Relaxed surfaces of CeCoAl4 (Pmma)

Miller indices refer to the conventional cell with roughly a = 7.6 Å, b = 4.0 Å, c = 6.9 Å. A slab's termination, or an adsorbate's site, needn't be the most stable one. Unless it was free, the lattice is the bulk crystal's, which may come from another functional.

A (001) slab (16 Al, 4 Ce and 4 Co atoms, net moment 5.5 μB), relaxed in r2SCAN:
24
Lattice="4.0348 0 0 0 7.5862 0 0 0 27.6958" pbc="T T F"
Ce 0 1.897 7.804
Al 2.017 4.336 8.379
Al 2.017 7.044 8.379
Co 0 5.69 9.153
Al 2.017 1.897 10.127
Al 0 0 10.418
Al 0 3.793 10.418
Al 2.017 5.69 10.697
Co 0 1.897 11.739
Al 2.017 0.511 12.431
Al 2.017 3.283 12.431
Ce 0 5.69 13.062
Ce 0 1.897 14.634
Al 2.017 4.304 15.265
Al 2.017 7.076 15.265
Co 0 5.69 15.956
Al 2.017 1.897 16.999
Al 0 0 17.278
Al 0 3.793 17.278
Al 2.017 5.69 17.569
Co 0 1.897 18.543
Al 2.017 0.543 19.317
Al 2.017 3.251 19.317
Ce 0 5.69 19.892

A (211) slab (32 Al, 8 Ce and 8 Co atoms, net moment 7.6 μB), relaxed in r2SCAN:
48
Lattice="7.962 0 0 -3.8726 10.293 0 0 0 25.0279" pbc="T T F"
Al 0.503 3.378 7.823
Co 7.134 1.414 8.149
Ce 2.353 6.097 8.324
Al 4.681 0.754 8.44
Al 5.779 3.283 8.506
Al 2.817 9.297 8.515
Al -0.031 8.362 8.57
Al -0.793 5.691 8.684
Ce 1.561 0.494 8.947
Al -2.736 7.537 8.941
Al 3.155 3.198 9.46
Co 4.818 5.154 9.517
Al 6.588 0.964 10.416
Co 1.131 9.289 10.467
Ce 0.237 3.706 10.964
Al 0.723 6.901 11.024
Al -1.277 8.728 11.097
Al 3.858 0.895 11.158
Al 5.135 3.36 11.303
Al -1.991 6.028 11.265
Al 3.14 5.164 11.363
Ce 3.629 8.31 11.532
Co 2.732 2.734 11.993
Al 1.11 0.79 12.129
Al 0.718 8.931 12.899
Co -0.904 6.987 13.035
Ce 6.161 1.411 13.496
Al -1.312 4.557 13.665
Al 4.655 6.361 13.725
Al 3.819 3.694 13.763
Al 3.105 0.993 13.931
Al -2.03 8.826 13.87
Al 1.105 2.82 14.004
Ce 1.591 6.015 14.064
Co 0.697 0.432 14.561
Al 3.202 8.757 14.612
Co 4.972 4.567 15.511
Al -1.327 6.523 15.568
Al 4.564 2.184 16.087
Ce 0.267 9.227 16.081
Al 2.621 4.03 16.344
Al 6.973 0.424 16.513
Al 1.859 1.359 16.458
Al 4.011 6.438 16.522
Al -2.853 8.967 16.588
Ce -0.525 3.624 16.704
Co 2.656 8.307 16.879
Al 1.325 6.343 17.205

A (101) slab (48 Al, 12 Ce and 12 Co atoms, net moment 0.7 μB), relaxed in r2SCAN:
72
Lattice="8.0696 0 0 0 10.2306 0 0 0 30.8493" pbc="T T F"
Al 0 7.894 8.012
Ce 0 0.725 8.404
Ce 4.035 0.463 8.481
Al 2.044 5.905 8.933
Al 6.026 5.905 8.933
Al 2.092 2.92 9.109
Al 5.977 2.92 9.109
Al 2.046 8.451 9.669
Al 6.023 8.451 9.669
Al 0 4.529 10.105
Co 0 6.835 10.107
Co 4.035 6.956 10.07
Al 4.035 4.619 10.17
Co 0 2.307 10.688
Co 4.035 2.339 10.683
Al 2.016 0.873 10.971
Al 6.054 0.873 10.971
Al 2.017 6.388 11.515
Al 6.052 6.388 11.515
Al 2.017 3.439 11.759
Al 6.052 3.439 11.759
Ce 0 8.89 12.142
Ce 4.035 8.884 12.152
Al 0 1.835 12.902
Al 4.035 1.833 12.898
Ce 0 5.016 13.523
Ce 4.035 4.986 13.543
Al 2.017 0.2 13.93
Al 6.053 0.2 13.93
Al 2.018 7.466 14.271
Al 6.052 7.466 14.271
Al 2.019 2.777 14.762
Al 6.05 2.777 14.762
Co 0 1.256 15.12
Co 4.035 1.254 15.12
Al 0 9.21 15.425
Al 4.035 9.21 15.424
Co 0 6.936 15.729
Co 4.035 6.934 15.729
Al 2.016 5.413 16.088
Al 6.054 5.413 16.088
Al 2.017 0.724 16.578
Al 6.052 0.724 16.578
Al 2.018 7.99 16.919
Al 6.052 7.99 16.919
Ce 0 3.204 17.306
Ce 4.035 3.174 17.326
Al 4.035 6.355 17.947
Al 0 6.357 17.951
Ce 0 9.537 18.698
Ce 4.035 9.531 18.708
Al 2.018 4.751 19.09
Al 6.052 4.751 19.09
Al 2.018 1.802 19.334
Al 6.052 1.802 19.334
Al 2.019 7.317 19.878
Al 6.05 7.317 19.878
Co 0 5.851 20.166
Co 4.035 5.883 20.161
Co 4.035 1.355 20.742
Al 0 3.571 20.679
Al 4.035 3.661 20.745
Co 0 1.234 20.779
Al 1.989 9.97 21.181
Al 6.081 9.97 21.181
Al 1.942 5.27 21.74
Al 6.127 5.27 21.74
Al 1.991 2.285 21.916
Al 6.079 2.285 21.916
Ce 4.035 7.465 22.445
Ce 0 7.727 22.368
Al 4.035 0.296 22.838

A (012) slab (32 Al, 8 Ce and 8 Co atoms, net moment 0.8 μB), relaxed in r2SCAN:
48
Lattice="7.5862 0 0 0 10.594 0 0 0 25.604" pbc="T T F"
Al 1.897 1.424 7.851
Co 1.897 3.773 8.208
Ce 1.897 8.767 8.275
Al 0.511 5.757 8.657
Al 3.282 5.757 8.657
Al 3.957 3.001 8.765
Al 7.422 3.001 8.765
Al 4.317 0.227 9.036
Al 7.063 0.227 9.036
Ce 5.69 7.816 9.441
Al 5.69 4.773 9.872
Co 5.69 2.111 10.018
Al 1.897 4.373 10.477
Co 1.897 6.998 10.534
Ce 1.897 1.319 10.965
Al 0.51 8.963 11.229
Al 3.283 8.963 11.229
Al 3.822 6.113 11.471
Al 7.557 6.113 11.471
Al 4.308 3.307 11.712
Al 7.071 3.307 11.712
Ce 5.69 0.346 12.06
Co 5.69 5.265 12.573
Al 5.69 7.869 12.572
Al 1.897 7.498 13.032
Co 1.897 10.102 13.031
Ce 1.897 4.427 13.544
Al 0.515 1.466 13.892
Al 3.278 1.466 13.892
Al 0.029 9.254 14.133
Al 3.764 9.254 14.133
Al 4.303 6.403 14.375
Al 7.076 6.403 14.375
Ce 5.69 3.454 14.639
Al 5.69 0.4 15.127
Co 5.69 8.369 15.07
Co 1.897 2.662 15.586
Al 1.897 0 15.732
Ce 1.897 7.551 16.163
Al 0.524 4.546 16.568
Al 3.269 4.546 16.568
Al 0.164 1.772 16.839
Al 3.629 1.772 16.839
Al 4.304 9.61 16.947
Al 7.075 9.61 16.947
Ce 5.69 6.6 17.33
Co 5.69 1 17.396
Al 5.69 3.349 17.753
